Relaxed surfaces of LaPaO4 (Pbcm)

Miller indices refer to the conventional cell with roughly a = 5.7 Å, b = 8.0 Å, c = 8.2 Å. A slab's termination, or an adsorbate's site, needn't be the most stable one. Unless it was free, the lattice is the bulk crystal's, which may come from another functional.

A (010) slab (16 La, 64 O and 16 Pa atoms), relaxed in r2SCAN with the first 44 atoms held:
96
Lattice="8.194 0 0 0 11.1874 0 0 0 31.5923" pbc="T T F"
La 2.048 2.731 12.194
La 2.048 8.325 12.194
O 4.807 3.814 13.091
O 7.484 3.814 13.091
O 4.807 9.408 13.091
O 7.484 9.408 13.091
O 2.048 4.713 13.5
O 2.048 10.306 13.5
Pa 0 0 13.802
Pa 4.097 0 13.802
Pa 0 5.594 13.802
Pa 4.097 5.594 13.802
O 6.145 0.881 14.104
O 6.145 6.475 14.104
O 0.71 1.779 14.513
O 3.387 1.779 14.513
O 0.71 7.373 14.513
O 3.387 7.373 14.513
La 6.145 2.863 15.41
La 6.145 8.456 15.41
O 0 4.523 15.796
O 4.097 4.523 15.796
O 0 10.117 15.796
O 4.097 10.117 15.796
La 2.048 2.863 16.182
La 2.048 8.456 16.182
O 4.807 1.779 17.079
O 7.484 1.779 17.079
O 4.807 7.373 17.079
O 7.484 7.373 17.079
O 2.048 0.881 17.488
O 2.048 6.475 17.488
Pa 0 0 17.79
Pa 4.097 0 17.79
Pa 0 5.594 17.79
Pa 4.097 5.594 17.79
O 6.145 4.713 18.092
O 6.145 10.306 18.092
O 0.71 3.814 18.501
O 3.387 3.814 18.501
O 0.71 9.408 18.501
O 3.387 9.408 18.501
La 6.145 2.731 19.398
La 6.145 8.325 19.398
O 2.051 4.969 8.443
O 2.051 10.563 8.443
La 2.05 2.715 8.566
La 2.05 8.308 8.566
O 4.19 1.63 8.652
O 8.104 1.629 8.65
O 4.19 7.224 8.652
O 8.104 7.222 8.65
Pa 0.141 0.015 9.789
Pa 3.957 0.014 9.789
Pa 0.141 5.608 9.789
Pa 3.957 5.608 9.789
O 6.146 4.895 9.925
O 6.146 10.489 9.925
O 2.049 1.142 10.35
O 2.049 6.736 10.35
O 3.504 3.75 10.542
O 0.594 3.75 10.541
O 0.594 9.344 10.541
O 3.504 9.343 10.542
La 6.145 2.867 11.4
La 6.145 8.46 11.4
O 4.323 1.032 11.773
O 7.968 1.032 11.773
O 4.323 6.626 11.773
O 7.968 6.626 11.773
O 0.226 1.032 19.819
O 3.871 1.032 19.82
O 0.226 6.626 19.819
O 3.871 6.626 19.82
La 2.048 2.867 20.192
La 2.048 8.46 20.192
O 7.601 3.75 21.05
O 4.691 3.75 21.051
O 4.691 9.344 21.051
O 7.601 9.343 21.05
O 6.146 1.142 21.242
O 6.146 6.736 21.242
O 2.049 4.895 21.667
O 2.049 10.489 21.667
Pa 4.238 0.015 21.804
Pa 8.054 0.014 21.804
Pa 4.238 5.608 21.804
Pa 8.054 5.608 21.804
O 0.093 1.63 22.94
O 4.007 1.629 22.942
O 0.093 7.224 22.94
O 4.007 7.222 22.942
La 6.147 2.715 23.026
La 6.147 8.308 23.026
O 6.148 4.969 23.15
O 6.148 10.563 23.15

A (111) slab (12 La, 48 O and 12 Pa atoms), relaxed in r2SCAN with the first 31 atoms held:
72
Lattice="9.7421 0 0 3.2118 9.387 0 0 0 29.8476" pbc="T T F"
O 2.301 0.094 12.292
La 3.57 2.437 12.298
O 10.054 2.45 12.276
O 7.284 6.974 12.579
O 10.235 5.331 12.775
O 4.927 5.026 13.32
O 4.922 0.239 13.488
O 7.548 3.932 13.823
La 2.938 6.23 13.91
O 12.568 9.322 14.032
Pa 9.795 3.801 14.057
O 10.235 7.668 14.082
Pa 6.53 8.495 14.057
La 6.911 1.372 14.203
O 2.301 3.67 14.291
O 4.927 7.363 14.626
O 4.922 2.576 14.794
O 9.356 2.272 15.338
O 2.565 0.628 15.535
La 6.279 5.165 15.815
O 9.537 5.153 15.837
O 7.548 7.508 15.821
Pa 3.319 2.684 16.056
Pa 9.795 7.377 16.056
La 0.358 0.203 16.296
O 6.842 0.215 16.274
O 12.043 7.246 16.29
O 4.072 4.739 16.577
O 7.023 3.096 16.773
O 1.715 2.792 17.317
O 4.922 7.391 17.486
La 12.17 9.333 8.303
O 3.189 7.255 8.459
O 8.06 2.177 9.1
O 10.207 8.985 9.27
O 10.747 5.876 9.927
Pa 3.063 5.876 10.028
O 0.404 0.649 10.063
Pa 6.416 1.432 10.19
La 9.927 3.595 10.266
O 5.051 5.549 10.39
O 4.52 1.05 10.458
O 2.615 3.826 10.668
O 8.175 4.909 10.848
La 9.593 7.312 11.74
O 5.903 2.853 11.774
O 2.76 7.283 11.783
O 7.596 0.473 11.878
Pa 6.502 4.99 12.028
Pa 0.126 0.169 12.064
O 4.522 1.421 17.706
La 9.362 3.873 17.851
Pa 6.596 1.437 18.036
O 7.2 5.574 17.956
Pa 3.293 6.184 18.091
O 9.211 8.117 18.07
O 8.855 1.294 18.197
La 6.786 8.453 18.216
O 10.909 5.728 18.281
O 1.58 0.212 19.318
O 6.672 2.947 19.611
O 4.541 5.373 19.56
O 12.299 7.611 19.671
O 8.844 4.879 20.017
Pa 6.707 5.245 19.997
La 9.844 7.028 19.956
Pa 9.509 0.288 20.099
O 7.286 0.306 20.242
O 7.43 7.323 20.191
O 9.208 1.628 21.658
La 7.055 2.229 21.771
O 6.623 4.357 21.92

A (100) slab (8 La, 32 O and 8 Pa atoms), relaxed in r2SCAN with the first 20 atoms held:
48
Lattice="7.9761 0 0 0 8.194 0 0 0 26.9588" pbc="T T F"
O 4.29 2.048 11.564
O 7.674 6.145 11.564
O 1.994 0 11.753
O 1.994 4.097 11.753
O 7.265 0.71 12.462
O 7.265 3.387 12.462
O 4.699 4.807 12.462
O 4.699 7.484 12.462
La 1.608 2.048 13.414
La 2.38 6.145 13.414
La 5.596 2.048 13.545
La 6.368 6.145 13.545
O 3.277 0.71 14.497
O 3.277 3.387 14.497
O 0.711 4.807 14.497
O 0.711 7.484 14.497
O 5.982 0 15.206
O 5.982 4.097 15.206
O 0.302 2.048 15.395
O 3.686 6.145 15.395
La 1.779 2.048 8.201
La 2.209 6.145 8.201
O 3.27 0.434 8.692
O 3.27 3.663 8.692
O 0.718 4.531 8.692
O 0.718 7.76 8.692
O 5.982 0 9.873
O 5.982 4.097 9.873
O 0.64 2.048 10.094
O 3.348 6.145 10.094
Pa 4.032 0.022 10.687
Pa 4.032 4.075 10.687
Pa 7.932 4.119 10.687
Pa 7.932 8.172 10.687
Pa 0.044 0.022 16.271
Pa 0.044 4.075 16.271
Pa 3.944 4.119 16.271
Pa 3.944 8.172 16.271
O 4.628 2.048 16.865
O 7.336 6.145 16.865
O 1.994 0 17.086
O 1.994 4.097 17.086
O 7.258 0.434 18.267
O 7.258 3.663 18.267
O 4.706 4.531 18.267
O 4.706 7.76 18.267
La 5.767 2.048 18.758
La 6.197 6.145 18.758

A (010) slab (24 La, 96 O and 24 Pa atoms), relaxed in r2SCAN with the first 56 atoms held:
144
Lattice="8.194 0 0 0 11.1874 0 0 0 39.5684" pbc="T T F"
La 6.145 2.863 15.41
La 6.145 8.456 15.41
O 0 4.523 15.796
O 4.097 4.523 15.796
O 0 10.117 15.796
O 4.097 10.117 15.796
La 2.048 2.863 16.182
La 2.048 8.456 16.182
O 4.807 1.779 17.079
O 7.484 1.779 17.079
O 4.807 7.373 17.079
O 7.484 7.373 17.079
O 2.048 0.881 17.488
O 2.048 6.475 17.488
Pa 0 0 17.79
Pa 4.097 0 17.79
Pa 0 5.594 17.79
Pa 4.097 5.594 17.79
O 6.145 4.713 18.092
O 6.145 10.306 18.092
O 0.71 3.814 18.501
O 3.387 3.814 18.501
O 0.71 9.408 18.501
O 3.387 9.408 18.501
La 6.145 2.731 19.398
La 6.145 8.325 19.398
O 0 1.071 19.784
O 4.097 1.071 19.784
O 0 6.664 19.784
O 4.097 6.664 19.784
La 2.048 2.731 20.17
La 2.048 8.325 20.17
O 4.807 3.814 21.067
O 7.484 3.814 21.067
O 4.807 9.408 21.067
O 7.484 9.408 21.067
O 2.048 4.713 21.476
O 2.048 10.306 21.476
Pa 0 0 21.778
Pa 4.097 0 21.778
Pa 0 5.594 21.778
Pa 4.097 5.594 21.778
O 6.145 0.881 22.08
O 6.145 6.475 22.08
O 0.71 1.779 22.489
O 3.387 1.779 22.489
O 0.71 7.373 22.489
O 3.387 7.373 22.489
La 6.145 2.863 23.386
La 6.145 8.456 23.386
O 0 4.523 23.772
O 4.097 4.523 23.772
O 0 10.117 23.772
O 4.097 10.117 23.772
La 2.048 2.863 24.158
La 2.048 8.456 24.158
O 1.917 4.959 8.504
O 1.917 10.553 8.504
O 4.055 1.561 8.617
O 4.055 7.155 8.617
La 1.937 2.694 8.662
La 1.937 8.288 8.662
O 7.978 1.667 8.816
O 7.978 7.26 8.816
Pa 3.879 5.575 9.794
Pa 3.879 11.169 9.794
O 6.071 4.85 9.895
Pa 0.065 5.579 9.861
O 6.071 10.443 9.895
Pa 0.065 11.173 9.861
O 1.989 1.109 10.459
O 3.448 3.688 10.464
O 1.989 6.703 10.459
O 3.448 9.282 10.464
O 0.508 3.779 10.726
O 0.508 9.373 10.726
La 6.147 2.873 11.36
La 6.147 8.467 11.36
O 4.347 1.018 11.783
O 7.749 0.987 11.799
O 4.347 6.611 11.783
O 7.749 6.58 11.799
La 2.239 2.67 12.326
La 2.239 8.263 12.326
O 4.578 3.743 12.976
O 4.578 9.336 12.976
O 7.209 3.841 13.244
O 7.209 9.435 13.244
O 2.03 4.822 13.426
O 2.03 10.416 13.426
Pa 8.136 0.005 13.786
Pa 4.125 5.571 13.785
Pa 8.136 5.599 13.786
Pa 4.125 11.165 13.785
O 6.128 0.773 14.337
O 6.128 6.366 14.337
O 0.706 1.811 14.429
O 0.706 7.404 14.429
O 3.385 1.77 14.478
O 3.385 7.364 14.478
O 4.803 1.811 25.139
O 7.482 1.77 25.09
O 4.803 7.404 25.139
O 7.482 7.364 25.09
O 2.031 0.773 25.232
O 2.031 6.366 25.232
Pa 4.039 0.005 25.783
Pa 0.028 5.571 25.784
Pa 4.039 5.599 25.783
Pa 0.028 11.165 25.784
O 6.127 4.822 26.142
O 6.127 10.416 26.142
O 3.112 3.841 26.324
O 3.112 9.435 26.324
O 0.481 3.743 26.592
O 0.481 9.336 26.592
La 6.336 2.67 27.242
La 6.336 8.263 27.242
O 0.25 1.018 27.786
O 3.652 0.987 27.77
O 0.25 6.611 27.786
O 3.652 6.58 27.77
La 2.05 2.873 28.208
La 2.05 8.467 28.208
O 4.605 3.779 28.842
O 4.605 9.373 28.842
O 6.086 1.109 29.109
O 7.545 3.688 29.105
O 6.086 6.703 29.109
O 7.545 9.282 29.105
O 1.974 4.85 29.674
Pa 4.162 5.579 29.707
O 1.974 10.443 29.674
Pa 4.162 11.173 29.707
Pa 7.976 5.575 29.774
Pa 7.976 11.169 29.774
O 3.881 1.667 30.752
O 3.881 7.26 30.752
La 6.034 2.694 30.907
La 6.034 8.288 30.907
O 8.152 1.561 30.951
O 8.152 7.155 30.951
O 6.014 4.959 31.064
O 6.014 10.553 31.064
